Relaxed structures from a DFT study of the CsCl-type NiAl(110) / 6.9 O atoms per nm² / CsCl-type NiAl(110) junction

They can include metastable forms and reference structures, such as a clean host or a free molecule. Learned potentials proposed many of the starting structures, and made any amorphous part.

The stack (Al52Ni52O4), relaxed in r2SCAN under constraints:
108
Lattice="7.0148 0 0 2.3382 8.267 0 0 0 34" pbc="T T F"
Ni 3.507 0 6.5
Al 5.846 0.827 6.5
Ni 1.169 1.653 6.5
Al 3.507 2.48 6.5
Ni 5.846 3.307 6.5
Al 1.169 4.133 6.5
Ni 3.507 4.96 6.5
Al 5.846 5.787 6.5
Ni 8.184 6.614 6.5
Al 3.507 7.44 6.5
Ni 0 0 8.525
Al 2.338 0.827 8.525
Ni 4.676 1.653 8.525
Al 7.015 2.48 8.525
Ni 2.338 3.307 8.525
Al 4.676 4.133 8.525
Ni 7.015 4.96 8.525
Al 2.338 5.787 8.525
Ni 4.676 6.614 8.525
Al 7.015 7.44 8.525
Ni 3.47 0.012 10.53
Al 5.855 0.826 10.527
Al 5.855 5.76 10.527
Ni 8.225 6.598 10.485
Al 3.517 7.428 10.535
Ni 1.169 1.63 10.598
Al 3.479 2.484 10.562
Ni 5.804 3.306 10.589
Al 8.156 4.121 10.553
Ni 3.529 4.94 10.572
Al 7.041 7.423 12.385
Ni 4.667 1.622 12.504
Ni 4.696 6.571 12.518
Al 6.963 2.458 12.582
Ni 2.232 3.33 12.572
Ni 6.934 4.946 12.646
Al 2.299 5.749 12.555
Ni 2.403 8.192 12.58
Al 2.402 0.822 12.707
Al 4.57 4.083 12.786
Al 5.709 0.691 14.456
Ni 0.959 1.453 14.571
Ni 3.343 2.312 14.597
Ni 5.74 3.019 14.619
Al 6.242 6.14 14.613
Al 3.568 7.359 14.627
Al 1.245 3.87 14.703
O 7.162 7.647 15.425
O 2.527 6.244 15.611
O 4.893 6.594 15.658
O 7.297 5.141 15.772
Al 3.913 0.698 16.511
Ni 6.454 1.627 16.622
Ni 1.842 2.273 16.601
Al 3.855 5.467 16.611
Ni 4.215 3.122 16.651
Al 8.164 6.597 16.688
Al 6.503 3.965 16.935
Al 0.602 0.438 18.397
Al 2.672 3.805 18.485
Ni 2.917 1.24 18.631
Al 5.203 2.137 18.637
Ni 4.973 4.642 18.649
Al 5.293 7.023 18.639
Ni 7.576 7.971 18.561
Ni 7.561 2.829 18.72
Ni 7.46 5.424 18.745
Ni 2.817 6.278 18.711
Al 4.014 0.445 20.639
Ni 6.376 1.252 20.603
Ni 3.985 2.952 20.596
Al 6.345 3.792 20.575
Al 8.612 7.038 20.617
Ni 3.971 7.885 20.6
Al 1.693 2.069 20.655
Ni 1.684 4.542 20.675
Al 3.967 5.415 20.685
Ni 6.277 6.236 20.728
Al 5.167 2.09 22.631
Al 0.485 0.43 22.652
Ni 2.833 1.259 22.668
Ni 7.492 2.913 22.652
Al 2.826 3.734 22.668
Ni 5.167 4.552 22.671
Al 7.495 5.39 22.669
Ni 2.798 6.22 22.676
Al 5.142 7.058 22.668
Ni 7.5 7.884 22.664
Al 3.988 0.428 24.681
Ni 6.327 1.255 24.681
Al 1.65 2.082 24.681
Ni 3.988 2.908 24.681
Al 6.327 3.735 24.681
Ni 1.65 4.562 24.681
Al 3.988 5.388 24.681
Ni 6.327 6.215 24.681
Al 8.665 7.042 24.681
Ni 3.988 7.868 24.681
Al 0.481 0.428 26.706
Ni 2.819 1.255 26.706
Al 5.158 2.082 26.706
Ni 7.496 2.908 26.706
Al 2.819 3.735 26.706
Ni 5.158 4.562 26.706
Al 7.496 5.388 26.706
Ni 2.819 6.215 26.706
Al 5.158 7.042 26.706
Ni 7.496 7.868 26.706

The stack (Al53Ni53O4), relaxed in r2SCAN under constraints:
110
Lattice="7.0148 0 0 2.3382 8.267 0 0 0 34" pbc="T T F"
Ni 3.507 0 6.5
Al 5.846 0.827 6.5
Ni 1.169 1.653 6.5
Al 3.507 2.48 6.5
Ni 5.846 3.307 6.5
Al 1.169 4.133 6.5
Ni 3.507 4.96 6.5
Al 5.846 5.787 6.5
Ni 8.184 6.614 6.5
Al 3.507 7.44 6.5
Ni 0 0 8.525
Al 2.338 0.827 8.525
Ni 4.676 1.653 8.525
Al 7.015 2.48 8.525
Ni 2.338 3.307 8.525
Al 4.676 4.133 8.525
Ni 7.015 4.96 8.525
Al 2.338 5.787 8.525
Ni 4.676 6.614 8.525
Al 7.015 7.44 8.525
Al 5.83 0.83 10.524
Al 3.509 2.477 10.53
Al 8.169 4.145 10.495
Al 5.865 5.782 10.538
Ni 8.231 6.596 10.544
Al 3.526 7.44 10.498
Ni 3.493 0.016 10.555
Ni 1.163 1.662 10.561
Ni 5.846 3.307 10.619
Ni 3.506 4.969 10.598
Ni 2.255 3.334 12.395
Ni 2.338 8.239 12.417
Ni 4.584 1.579 12.541
Ni 7.102 4.946 12.539
Ni 4.735 6.686 12.467
Al 7.059 7.399 12.519
Al 4.651 4.154 12.602
Al 2.259 0.827 12.695
Al 6.949 2.445 12.663
Al 2.418 5.82 12.725
Al 6.188 0.62 14.527
O 4.522 4.283 14.492
Ni 5.983 8.205 14.516
O 6.822 2.444 14.648
Al 4.007 2.499 14.635
Al 5.613 5.811 14.565
Ni 7.991 6.411 14.601
Ni 3.492 7.449 14.553
Al 8.049 3.887 14.657
O 2.332 2.633 15.278
Al 2.142 1.014 16.241
O 4.786 2.612 16.268
Al 2.38 5.999 16.498
Al 6.563 2.47 16.641
Al 4.603 4.399 16.578
Ni 4.76 6.877 16.625
Ni 0.042 0.069 16.723
Ni 6.962 5.175 16.66
Al 7.054 7.796 16.665
Ni 2.094 3.685 16.912
Ni 1.145 1.841 18.492
Al 3.577 2.59 18.542
Ni 3.383 0.192 18.601
Ni 5.784 1.039 18.629
Ni 3.457 5.089 18.6
Al 5.809 6.012 18.648
Ni 8.188 6.828 18.617
Al 3.469 7.628 18.68
Ni 5.848 3.599 18.768
Al 8.097 4.399 18.766
Al 2.297 1.055 20.629
Ni 4.641 1.891 20.635
Al 6.988 2.65 20.623
Al 6.993 7.713 20.588
Ni 6.986 0.208 20.654
Ni 2.314 3.498 20.675
Al 4.626 4.367 20.679
Ni 6.974 5.221 20.7
Al 2.32 5.998 20.666
Ni 4.654 6.845 20.655
Ni 3.484 0.236 22.675
Al 5.814 1.054 22.667
Ni 1.14 1.88 22.679
Al 3.488 2.704 22.671
Ni 5.829 3.532 22.683
Al 8.159 4.354 22.675
Ni 3.479 5.194 22.7
Al 5.807 6.025 22.686
Ni 8.132 6.837 22.66
Al 3.47 7.67 22.668
Ni 6.984 0.226 24.694
Al 2.307 1.052 24.694
Ni 4.645 1.879 24.694
Al 6.984 2.706 24.694
Ni 2.307 3.532 24.694
Al 4.645 4.359 24.694
Ni 6.984 5.186 24.694
Al 2.307 6.012 24.694
Ni 4.645 6.839 24.694
Al 6.984 7.666 24.694
Ni 3.476 0.226 26.719
Al 5.815 1.052 26.719
Ni 1.138 1.879 26.719
Al 3.476 2.706 26.719
Ni 5.815 3.532 26.719
Al 8.153 4.359 26.719
Ni 3.476 5.186 26.719
Al 5.815 6.012 26.719
Ni 8.153 6.839 26.719
Al 3.476 7.666 26.719

The stack (Al52Ni52O4), relaxed in r2SCAN under constraints:
108
Lattice="7.0148 0 0 2.3382 8.267 0 0 0 34" pbc="T T F"
Ni 3.507 0 6.5
Al 5.846 0.827 6.5
Ni 1.169 1.653 6.5
Al 3.507 2.48 6.5
Ni 5.846 3.307 6.5
Al 1.169 4.133 6.5
Ni 3.507 4.96 6.5
Al 5.846 5.787 6.5
Ni 8.184 6.614 6.5
Al 3.507 7.44 6.5
Ni 0 0 8.525
Al 2.338 0.827 8.525
Ni 4.676 1.653 8.525
Al 7.015 2.48 8.525
Ni 2.338 3.307 8.525
Al 4.676 4.133 8.525
Ni 7.015 4.96 8.525
Al 2.338 5.787 8.525
Ni 4.676 6.614 8.525
Al 7.015 7.44 8.525
Ni 3.474 0.021 10.529
Al 5.859 0.835 10.527
Al 5.857 5.769 10.529
Ni 8.227 6.606 10.485
Al 3.52 7.437 10.535
Ni 1.172 1.64 10.598
Al 3.482 2.494 10.561
Ni 5.807 3.315 10.588
Al 8.159 4.131 10.553
Ni 3.532 4.95 10.573
Al 7.048 7.439 12.384
Ni 4.673 1.639 12.502
Ni 4.702 6.59 12.518
Al 6.968 2.476 12.582
Ni 2.237 3.346 12.573
Ni 6.941 4.963 12.649
Al 2.305 5.766 12.555
Ni 2.408 8.212 12.579
Al 2.408 0.84 12.707
Al 4.576 4.101 12.784
Al 5.715 0.719 14.456
Ni 0.966 1.48 14.571
Ni 3.349 2.338 14.597
Ni 5.747 3.048 14.618
Al 6.244 6.17 14.612
Al 3.57 7.386 14.623
Al 1.249 3.898 14.703
O 7.165 7.68 15.426
O 2.53 6.276 15.611
O 4.896 6.629 15.656
O 7.301 5.174 15.772
Al 3.916 0.734 16.51
Ni 6.452 1.665 16.622
Ni 1.842 2.31 16.601
Ni 4.214 3.161 16.65
Al 3.858 5.506 16.613
Al 8.166 6.633 16.687
Al 6.501 4.003 16.934
Al 0.602 0.485 18.397
Al 2.671 3.851 18.484
Ni 2.917 1.289 18.629
Al 5.203 2.184 18.637
Ni 4.973 4.688 18.648
Al 5.292 7.072 18.639
Ni 7.576 8.018 18.557
Ni 7.56 2.877 18.72
Ni 7.459 5.473 18.744
Ni 2.816 6.325 18.71
Al 4.016 0.501 20.637
Ni 6.378 1.308 20.603
Ni 3.987 3.008 20.595
Al 6.348 3.848 20.574
Al 8.615 7.095 20.615
Ni 3.974 7.941 20.598
Al 1.695 2.126 20.654
Ni 1.687 4.599 20.674
Al 3.971 5.472 20.684
Ni 6.28 6.293 20.727
Al 5.173 2.157 22.629
Al 0.491 0.496 22.651
Ni 2.839 1.326 22.667
Ni 7.497 2.979 22.651
Al 2.831 3.801 22.666
Ni 5.173 4.619 22.67
Al 7.501 5.456 22.668
Ni 2.804 6.287 22.674
Al 5.148 7.124 22.667
Ni 7.507 7.951 22.662
Al 3.997 0.503 24.679
Ni 6.335 1.33 24.679
Al 1.659 2.157 24.679
Ni 3.997 2.984 24.679
Al 6.335 3.81 24.679
Ni 1.659 4.637 24.679
Al 3.997 5.464 24.679
Ni 6.335 6.29 24.679
Al 8.674 7.117 24.679
Ni 3.997 7.944 24.679
Al 0.49 0.503 26.704
Ni 2.828 1.33 26.704
Al 5.166 2.157 26.704
Ni 7.504 2.984 26.704
Al 2.828 3.81 26.704
Ni 5.166 4.637 26.704
Al 7.504 5.464 26.704
Ni 2.828 6.29 26.704
Al 5.166 7.117 26.704
Ni 7.504 7.944 26.704

The stack (Al52Ni52O4), relaxed in r2SCAN under constraints:
108
Lattice="7.0148 0 0 2.3382 8.267 0 0 0 34" pbc="T T F"
Ni 3.507 0 6.5
Al 5.846 0.827 6.5
Ni 1.169 1.653 6.5
Al 3.507 2.48 6.5
Ni 5.846 3.307 6.5
Al 1.169 4.133 6.5
Ni 3.507 4.96 6.5
Al 5.846 5.787 6.5
Ni 8.184 6.614 6.5
Al 3.507 7.44 6.5
Ni 0 0 8.525
Al 2.338 0.827 8.525
Ni 4.676 1.653 8.525
Al 7.015 2.48 8.525
Ni 2.338 3.307 8.525
Al 4.676 4.133 8.525
Ni 7.015 4.96 8.525
Al 2.338 5.787 8.525
Ni 4.676 6.614 8.525
Al 7.015 7.44 8.525
Ni 1.161 1.659 10.523
Al 3.51 2.485 10.55
Al 5.847 5.774 10.549
Al 3.516 7.424 10.506
Ni 5.866 8.261 10.517
Al 5.853 0.822 10.557
Ni 5.828 3.307 10.599
Al 8.169 4.134 10.551
Ni 3.506 4.939 10.564
Ni 8.185 6.615 10.558
Al 2.337 0.844 12.476
Ni 4.667 6.664 12.502
Ni 2.416 8.19 12.524
Ni 4.694 1.661 12.563
Al 7.028 2.466 12.582
Ni 2.317 3.298 12.561
Ni 6.968 4.927 12.592
Al 2.316 5.754 12.59
Al 6.99 7.404 12.583
Al 4.648 4.182 12.68
Ni 3.552 0.382 14.434
Ni 1.136 1.522 14.488
Ni 5.795 3.147 14.541
Al 5.953 0.496 14.554
Al 3.342 2.678 14.666
Al 3.894 7.409 14.752
Al 7.143 5.301 14.908
O 8.123 6.86 15.432
O 3.606 5.809 15.548
O 1.304 4.397 15.965
Al 4.778 4.61 16.319
Ni 4.925 1.925 16.434
O 6.074 5.909 16.381
Ni 2.53 1.055 16.522
Al 7.485 2.911 16.534
Al 6.773 7.662 16.469
Ni 0.218 0.563 16.59
Al 2.181 5.841 16.625
Al 3.459 2.767 18.285
Al 6.142 5.893 18.392
Al 3.742 7.692 18.374
Al 5.962 1.062 18.515
Ni 5.825 3.475 18.456
Ni 3.706 0.243 18.558
Ni 1.263 1.868 18.574
Ni 1.272 4.383 18.581
Ni 3.672 5.192 18.595
Ni 8.413 6.922 18.589
Ni 4.845 6.825 20.432
Ni 0.173 0.231 20.51
Al 2.482 1.052 20.513
Ni 4.773 1.912 20.476
Al 7.147 2.767 20.453
Ni 2.5 3.523 20.53
Al 4.833 4.359 20.516
Al 2.479 6.001 20.513
Al 7.167 7.686 20.531
Ni 7.157 5.22 20.558
Ni 3.658 0.237 22.53
Al 5.987 1.07 22.509
Ni 1.296 1.884 22.502
Al 3.648 2.71 22.53
Ni 5.996 3.534 22.518
Al 1.314 4.365 22.536
Ni 3.647 5.183 22.534
Al 5.99 6.027 22.522
Ni 8.349 6.862 22.534
Al 3.671 7.664 22.514
Ni 0.149 0.233 24.543
Al 2.487 1.06 24.543
Ni 4.826 1.886 24.543
Al 7.164 2.713 24.543
Ni 2.487 3.54 24.543
Al 4.826 4.367 24.543
Ni 7.164 5.193 24.543
Al 2.487 6.02 24.543
Ni 4.826 6.847 24.543
Al 7.164 7.673 24.543
Ni 3.657 0.233 26.568
Al 5.995 1.06 26.568
Ni 1.318 1.886 26.568
Al 3.657 2.713 26.568
Ni 5.995 3.54 26.568
Al 1.318 4.367 26.568
Ni 3.657 5.193 26.568
Al 5.995 6.02 26.568
Ni 8.333 6.847 26.568
Al 3.657 7.673 26.568

The stack (Al52Ni52O4), relaxed in r2SCAN under constraints:
108
Lattice="7.0148 0 0 2.3382 8.267 0 0 0 34" pbc="T T F"
Ni 3.507 0 6.5
Al 5.846 0.827 6.5
Ni 1.169 1.653 6.5
Al 3.507 2.48 6.5
Ni 5.846 3.307 6.5
Al 1.169 4.133 6.5
Ni 3.507 4.96 6.5
Al 5.846 5.787 6.5
Ni 8.184 6.614 6.5
Al 3.507 7.44 6.5
Ni 0 0 8.525
Al 2.338 0.827 8.525
Ni 4.676 1.653 8.525
Al 7.015 2.48 8.525
Ni 2.338 3.307 8.525
Al 4.676 4.133 8.525
Ni 7.015 4.96 8.525
Al 2.338 5.787 8.525
Ni 4.676 6.614 8.525
Al 7.015 7.44 8.525
Al 1.173 4.119 10.542
Al 5.834 5.784 10.503
Al 3.498 7.431 10.498
Ni 5.862 8.263 10.535
Al 5.86 0.819 10.566
Ni 1.167 1.655 10.553
Al 3.51 2.481 10.557
Ni 5.836 3.305 10.604
Ni 3.504 4.928 10.556
Ni 8.178 6.626 10.554
Ni 6.967 4.981 12.446
Ni 4.632 6.612 12.427
Al 2.35 0.82 12.52
Ni 4.713 1.662 12.521
Al 7.014 2.494 12.628
Ni 2.327 3.272 12.604
Al 2.298 5.749 12.591
Ni 2.422 8.175 12.558
Al 4.64 4.164 12.721
Al 6.948 7.42 12.658
Ni 3.617 0.787 14.548
Ni 1.116 1.537 14.524
Al 5.974 0.524 14.566
Ni 5.647 3.025 14.628
Al 7.124 4.915 14.689
Al 4.072 7.46 14.689
Al 2.954 3.114 14.974
O 3.7 5.957 15.644
O 1.543 4.378 15.748
O 8.399 7.319 15.805
O 6.277 5.928 15.93
Al 4.931 4.775 16.384
Al 6.674 7.656 16.399
Ni 2.485 1.145 16.606
Ni 4.815 2.052 16.563
Al 7.456 2.938 16.604
Ni 0.18 0.523 16.686
Al 2.214 5.883 16.659
Al 3.445 2.864 18.391
Ni 5.831 3.624 18.469
Al 3.789 7.767 18.479
Ni 3.759 0.255 18.56
Al 5.952 1.177 18.589
Ni 1.237 1.936 18.621
Ni 1.281 4.484 18.643
Ni 3.705 5.304 18.644
Al 6.17 6.021 18.664
Ni 8.46 6.985 18.687
Ni 4.788 2.021 20.542
Al 7.16 2.872 20.517
Ni 0.186 0.339 20.583
Al 2.508 1.146 20.563
Ni 2.512 3.612 20.606
Al 4.849 4.457 20.603
Al 2.51 6.09 20.603
Ni 4.854 6.933 20.585
Al 7.192 7.789 20.617
Ni 7.2 5.302 20.72
Ni 3.675 0.347 22.616
Al 6.009 1.178 22.59
Ni 1.322 1.987 22.581
Al 3.674 2.817 22.61
Ni 6.028 3.641 22.613
Al 1.358 4.461 22.64
Ni 3.686 5.298 22.635
Al 6.017 6.135 22.63
Ni 8.374 6.97 22.623
Al 3.686 7.78 22.609
Ni 0.175 0.34 24.634
Al 2.513 1.167 24.634
Ni 4.852 1.993 24.634
Al 7.19 2.82 24.634
Ni 2.513 3.647 24.634
Al 4.852 4.473 24.634
Ni 7.19 5.3 24.634
Al 2.513 6.127 24.634
Ni 4.852 6.953 24.634
Al 7.19 7.78 24.634
Ni 3.683 0.34 26.659
Al 6.021 1.167 26.659
Ni 1.344 1.993 26.659
Al 3.683 2.82 26.659
Ni 6.021 3.647 26.659
Al 1.344 4.473 26.659
Ni 3.683 5.3 26.659
Al 6.021 6.127 26.659
Ni 8.359 6.953 26.659
Al 3.683 7.78 26.659

The stack (Al53Ni53O4), relaxed in r2SCAN under constraints:
110
Lattice="7.0148 0 0 2.3382 8.267 0 0 0 34" pbc="T T F"
Ni 3.507 0 6.5
Al 5.846 0.827 6.5
Ni 1.169 1.653 6.5
Al 3.507 2.48 6.5
Ni 5.846 3.307 6.5
Al 1.169 4.133 6.5
Ni 3.507 4.96 6.5
Al 5.846 5.787 6.5
Ni 8.184 6.614 6.5
Al 3.507 7.44 6.5
Ni 0 0 8.525
Al 2.338 0.827 8.525
Ni 4.676 1.653 8.525
Al 7.015 2.48 8.525
Ni 2.338 3.307 8.525
Al 4.676 4.133 8.525
Ni 7.015 4.96 8.525
Al 2.338 5.787 8.525
Ni 4.676 6.614 8.525
Al 7.015 7.44 8.525
Al 5.844 0.835 10.544
Ni 1.186 1.646 10.54
Al 3.522 2.467 10.548
Ni 5.847 3.334 10.512
Al 1.172 4.141 10.546
Ni 3.499 4.948 10.534
Al 5.835 5.804 10.544
Ni 8.192 6.621 10.544
Ni 3.503 0.005 10.56
Al 3.516 7.439 10.55
Ni 7.012 0.031 12.539
Al 6.984 2.502 12.508
Ni 2.371 3.281 12.526
Ni 6.995 5.009 12.541
Al 2.336 0.785 12.641
Ni 4.68 1.639 12.605
Al 4.676 4.131 12.568
Al 2.371 5.838 12.58
Ni 4.701 6.61 12.6
Al 7.031 7.444 12.581
Al 8.168 4.137 14.409
Ni 1.101 1.762 14.507
Al 5.96 0.729 14.629
Al 3.492 2.498 14.63
Ni 5.81 3.269 14.583
Ni 3.493 5.004 14.56
Ni 8.179 6.531 14.616
Ni 3.506 7.523 14.58
Ni 5.95 8.219 14.638
Al 5.792 5.768 14.662
Al 2.231 0.735 16.449
Ni 4.628 1.349 16.509
Al 7.3 2.716 16.572
Al 2.286 5.328 16.634
Ni 4.465 6.637 16.649
Ni 9.197 7.769 16.606
Al 6.829 7.217 16.812
Al 5.042 4.345 17.064
O 7.851 4.338 17.155
O 3.355 3.93 17.508
O 1.454 1.884 17.644
O 5.824 2.75 17.622
Al 2.816 2.625 18.627
Al 3.43 7.876 18.726
Ni 3.499 0.284 18.769
Al 5.621 1.35 18.797
Ni 5.67 6.128 18.799
Ni 8.131 7.212 18.829
Al 7.739 4.869 18.867
Ni 3.26 5.509 18.889
Ni 2.106 3.751 20.689
Al 4.506 4.547 20.693
Ni 6.785 0.486 20.764
Al 2.101 1.217 20.809
Ni 4.379 2.078 20.752
Al 6.797 2.923 20.826
Al 2.13 6.249 20.838
Ni 4.473 7.029 20.785
Al 6.799 7.814 20.806
Ni 6.777 5.379 20.921
Ni 3.289 0.441 22.813
Al 5.601 1.255 22.807
Ni 0.924 2.056 22.819
Al 3.26 2.913 22.793
Ni 5.587 3.731 22.82
Al 7.966 4.543 22.832
Ni 3.284 5.37 22.811
Al 5.6 6.219 22.842
Ni 7.954 7.041 22.832
Al 3.281 7.859 22.812
Ni 6.78 0.42 24.839
Al 2.103 1.247 24.839
Ni 4.441 2.073 24.839
Al 6.78 2.9 24.839
Ni 2.103 3.727 24.839
Al 4.441 4.553 24.839
Ni 6.78 5.38 24.839
Al 2.103 6.207 24.839
Ni 4.441 7.033 24.839
Al 6.78 7.86 24.839
Ni 3.272 0.42 26.864
Al 5.61 1.247 26.864
Ni 0.934 2.073 26.864
Al 3.272 2.9 26.864
Ni 5.61 3.727 26.864
Al 7.949 4.553 26.864
Ni 3.272 5.38 26.864
Al 5.61 6.207 26.864
Ni 7.949 7.033 26.864
Al 3.272 7.86 26.864

The stack (Al52Ni52O4), relaxed in r2SCAN under constraints:
108
Lattice="7.0148 0 0 2.3382 8.267 0 0 0 34" pbc="T T F"
Ni 3.507 0 6.5
Al 5.846 0.827 6.5
Ni 1.169 1.653 6.5
Al 3.507 2.48 6.5
Ni 5.846 3.307 6.5
Al 1.169 4.133 6.5
Ni 3.507 4.96 6.5
Al 5.846 5.787 6.5
Ni 8.184 6.614 6.5
Al 3.507 7.44 6.5
Ni 0 0 8.525
Al 2.338 0.827 8.525
Ni 4.676 1.653 8.525
Al 7.015 2.48 8.525
Ni 2.338 3.307 8.525
Al 4.676 4.133 8.525
Ni 7.015 4.96 8.525
Al 2.338 5.787 8.525
Ni 4.676 6.614 8.525
Al 7.015 7.44 8.525
Ni 1.179 1.66 10.52
Al 3.525 2.484 10.539
Al 8.177 4.146 10.527
Al 5.852 5.782 10.537
Al 3.506 7.439 10.51
Ni 5.866 8.262 10.536
Al 5.852 0.819 10.569
Ni 5.823 3.312 10.576
Ni 3.522 4.942 10.567
Ni 8.171 6.636 10.572
Al 2.358 0.869 12.5
Al 7.024 2.442 12.514
Ni 2.338 3.33 12.5
Ni 6.993 4.945 12.53
Ni 4.676 6.654 12.451
Ni 4.706 1.669 12.561
Al 2.337 5.803 12.563
Ni 2.425 8.205 12.583
Al 6.975 7.413 12.687
Al 4.661 4.182 12.766
Al 8.165 4.07 14.401
Ni 3.551 0.582 14.503
Ni 1.156 1.623 14.506
Ni 5.92 3.083 14.535
Al 5.943 0.581 14.601
Ni 3.497 2.874 14.613
Al 3.976 7.477 14.685
O 3.604 5.916 15.538
O 8.304 7.35 15.823
O 1.302 4.486 16.131
Al 4.859 4.678 16.115
Al 6.591 7.66 16.424
Ni 4.918 2.083 16.506
Ni 2.526 1.164 16.586
Al 7.35 2.916 16.576
Al 2.18 5.977 16.616
Ni 0.224 0.534 16.658
O 5.978 5.992 16.659
Al 3.523 2.787 18.388
Al 5.953 6.028 18.5
Al 3.685 7.758 18.505
Ni 3.675 0.307 18.623
Al 5.92 1.079 18.582
Ni 1.208 1.957 18.627
Ni 5.889 3.531 18.593
Al 8.256 4.409 18.709
Ni 3.53 5.259 18.711
Ni 8.391 6.856 18.767
Ni 0.116 0.262 20.605
Al 2.433 1.087 20.602
Ni 4.733 1.938 20.578
Al 7.076 2.741 20.624
Ni 2.434 3.538 20.612
Al 4.753 4.39 20.605
Ni 7.059 5.235 20.621
Ni 4.765 6.87 20.553
Al 7.102 7.718 20.621
Al 2.436 6.042 20.71
Ni 3.596 0.261 22.641
Al 5.93 1.095 22.627
Ni 1.255 1.91 22.625
Al 3.592 2.734 22.641
Ni 5.924 3.571 22.634
Al 1.249 4.391 22.637
Al 5.923 6.056 22.634
Al 3.604 7.7 22.637
Ni 3.598 5.208 22.675
Ni 8.265 6.891 22.665
Ni 0.086 0.26 24.661
Al 2.425 1.087 24.661
Ni 4.763 1.913 24.661
Al 7.101 2.74 24.661
Ni 2.425 3.567 24.661
Al 4.763 4.393 24.661
Ni 7.101 5.22 24.661
Al 2.425 6.047 24.661
Ni 4.763 6.873 24.661
Al 7.101 7.7 24.661
Ni 3.594 0.26 26.686
Al 5.932 1.087 26.686
Ni 1.256 1.913 26.686
Al 3.594 2.74 26.686
Ni 5.932 3.567 26.686
Al 1.256 4.393 26.686
Ni 3.594 5.22 26.686
Al 5.932 6.047 26.686
Ni 8.27 6.873 26.686
Al 3.594 7.7 26.686

The stack (Al53Ni53O4), relaxed in r2SCAN under constraints:
110
Lattice="7.0148 0 0 2.3382 8.267 0 0 0 34" pbc="T T F"
Ni 3.507 0 6.5
Al 5.846 0.827 6.5
Ni 1.169 1.653 6.5
Al 3.507 2.48 6.5
Ni 5.846 3.307 6.5
Al 1.169 4.133 6.5
Ni 3.507 4.96 6.5
Al 5.846 5.787 6.5
Ni 8.184 6.614 6.5
Al 3.507 7.44 6.5
Ni 0 0 8.525
Al 2.338 0.827 8.525
Ni 4.676 1.653 8.525
Al 7.015 2.48 8.525
Ni 2.338 3.307 8.525
Al 4.676 4.133 8.525
Ni 7.015 4.96 8.525
Al 2.338 5.787 8.525
Ni 4.676 6.614 8.525
Al 7.015 7.44 8.525
Al 3.509 2.484 10.458
Ni 5.899 3.304 10.511
Al 1.179 4.137 10.542
Ni 3.468 4.994 10.524
Al 5.846 5.815 10.526
Ni 3.477 0.009 10.582
Al 5.841 0.808 10.555
Ni 1.192 1.644 10.606
Ni 8.182 6.605 10.594
Al 3.49 7.447 10.572
Ni 4.557 1.707 12.418
Al 4.697 4.161 12.38
Ni 2.422 3.277 12.458
Ni 7.036 4.993 12.515
Al 6.954 2.443 12.579
Ni 4.684 6.6 12.57
Ni 9.257 8.208 12.581
Al 2.256 0.767 12.746
Al 2.39 5.764 12.735
Al 6.985 7.474 12.654
O 6.952 2.547 14.441
Al 8.119 3.929 14.493
Al 5.696 5.634 14.544
Al 3.871 2.89 14.597
Ni 7.987 6.334 14.65
Ni 3.372 7.243 14.681
Ni 5.686 7.971 14.723
Al 6.322 0.861 14.763
O 4.572 1.383 15.286
O 4.85 4.213 15.543
O 2.368 3.129 15.553
Al 4.044 5.572 16.722
Al 8.865 7.192 16.724
Ni 1.528 4.792 16.847
Ni 6.438 6.439 16.841
Al 1.74 2.123 16.889
Al 6.173 3.754 16.937
Ni 4.239 8.026 16.883
Al 4.238 0.683 16.96
Ni 6.623 1.287 17.2
Ni 5.205 2.319 18.782
Ni 7.647 3.041 18.815
Al 3.009 3.825 18.787
Ni 5.239 4.832 18.833
Al 7.59 5.558 18.846
Ni 2.926 6.282 18.782
Ni 2.928 1.384 18.853
Al 5.323 7.202 18.875
Ni 7.728 8.013 18.863
Al 0.708 0.475 18.987
Al 4.169 0.62 20.829
Ni 6.461 1.419 20.822
Al 6.417 3.869 20.795
Ni 1.766 4.696 20.821
Al 1.781 2.245 20.878
Ni 4.098 3.077 20.862
Al 4.101 5.552 20.875
Ni 6.467 6.372 20.875
Al 8.826 7.175 20.882
Ni 4.202 8.036 20.938
Al 0.604 0.596 22.876
Ni 2.958 1.411 22.905
Al 5.288 2.237 22.869
Ni 7.609 3.069 22.881
Al 2.946 3.897 22.872
Ni 5.295 4.709 22.885
Al 7.637 5.535 22.873
Ni 2.966 6.385 22.906
Al 5.309 7.19 22.905
Ni 7.628 8.018 22.885
Al 4.118 0.584 24.902
Ni 6.456 1.411 24.902
Al 1.78 2.238 24.902
Ni 4.118 3.064 24.902
Al 6.456 3.891 24.902
Ni 1.78 4.718 24.902
Al 4.118 5.544 24.902
Ni 6.456 6.371 24.902
Al 8.794 7.198 24.902
Ni 4.118 8.024 24.902
Al 0.611 0.584 26.927
Ni 2.949 1.411 26.927
Al 5.287 2.238 26.927
Ni 7.625 3.064 26.927
Al 2.949 3.891 26.927
Ni 5.287 4.718 26.927
Al 7.625 5.544 26.927
Ni 2.949 6.371 26.927
Al 5.287 7.198 26.927
Ni 7.625 8.024 26.927
